Relaxed structures from a DFT study of HF adsorbed on amorphous Si3N4 with 4.3 F and 4.3 NH per nm²

They can include metastable forms and reference structures, such as a clean host or a free molecule. Learned potentials proposed many of the starting structures, and made any amorphous part.

A slab (F6H19N41Si31), relaxed in r2SCAN+rVV10 with the first 39 atoms held:
97
Lattice="10.7284 0 0 0.5929 10.8538 0 0 0 26" pbc="T T F"
H 2.188 4.547 5
H 5.754 2.33 5.18
H 10.494 4.261 5.169
H 3.997 7.335 5.398
H 6.981 8.052 5.417
H 3.483 2.948 5.589
H 6.258 10.457 5.727
H 5.228 4.859 5.786
Si 1.007 4.577 5.898
H 1.956 8.568 6.009
H 10.335 1.802 6.179
N 3.734 6.919 6.282
Si 5.192 1.868 6.478
N 3.711 2.662 6.536
N 8.811 6.255 6.483
H 2.967 10.382 6.474
N 5.474 0.144 6.553
H 8.732 0.884 6.606
H 11.187 8.916 6.608
N 0.959 6.191 6.706
Si 7.428 7.49 6.714
N 8.138 0.096 6.828
Si 4.791 5.75 6.882
Si 2.231 7.385 6.867
N 10.335 8.554 7.019
N 1.193 3.546 7.276
Si 10.277 6.88 7.401
N 3.258 10.443 7.433
Si 10.619 2.415 7.501
N 6.178 6.616 7.522
Si 6.697 0.455 7.707
N 6.376 2.136 7.84
Si 2.889 3.427 7.774
Si 9.291 9.658 7.783
Si 8.696 4.95 7.914
N 7.897 8.588 7.904
N 9.094 3.269 7.985
N 3.942 4.813 8.137
N 2.371 7.853 8.543
Si 2.264 0.801 8.614
N 0.542 1.138 8.559
Si 3.479 9.262 8.638
Si 7.496 3.032 8.816
N 9.794 5.96 8.792
N 7.269 4.738 8.882
N 3.085 2.269 9.001
N 4.979 8.648 9.034
Si 6.641 8.916 9.038
Si 6.421 6.198 9.212
N 7.106 10.531 9.346
N 9.644 10.51 9.315
Si 3.922 5.098 9.826
N 3.412 10.568 9.814
Si 10.525 0.255 9.892
Si 1.953 7.07 10.109
N 7.058 7.577 10.068
N 5.007 6.294 10.235
N 2.293 5.34 10.278
N 7.788 2.446 10.418
Si 10.015 5.755 10.461
Si 8.426 10.329 10.521
Si 3.658 2.457 10.63
N 4.64 3.807 10.644
Si 4.692 7.944 10.639
N 0.962 9.683 10.625
N 11.094 7.059 10.744
N 10.495 4.11 10.827
N 3.028 7.994 11.144
N 4.751 1.27 11.208
Si 9.42 2.747 11.233
Si 4.394 10.703 11.245
N 10.479 1.36 11.252
Si 1.427 4.245 11.343
Si 10.633 8.57 11.446
N 8.951 8.859 11.377
Si 6.467 1.75 11.491
N 8.704 6.023 11.535
Si 7.915 7.511 11.511
N 2.205 2.706 11.563
H 4.985 4.092 11.554
N 5.274 9.269 11.618
N 7.381 0.387 11.894
Si 2.131 9.352 11.857
Si 1.262 1.405 12.204
H 8.638 5.412 12.339
N 2.939 10.839 12.327
H 5.458 9.152 12.611
F 6.306 2.789 12.682
F 8.979 3.044 12.731
F 1.402 4.933 12.78
F 7.026 7.555 12.834
H 7.942 10.747 12.774
N 0.863 8.79 12.881
H 0.959 8.116 13.626
F 0.809 1.762 13.672
H 3.859 10.67 13.8
F 4.625 10.434 14.321
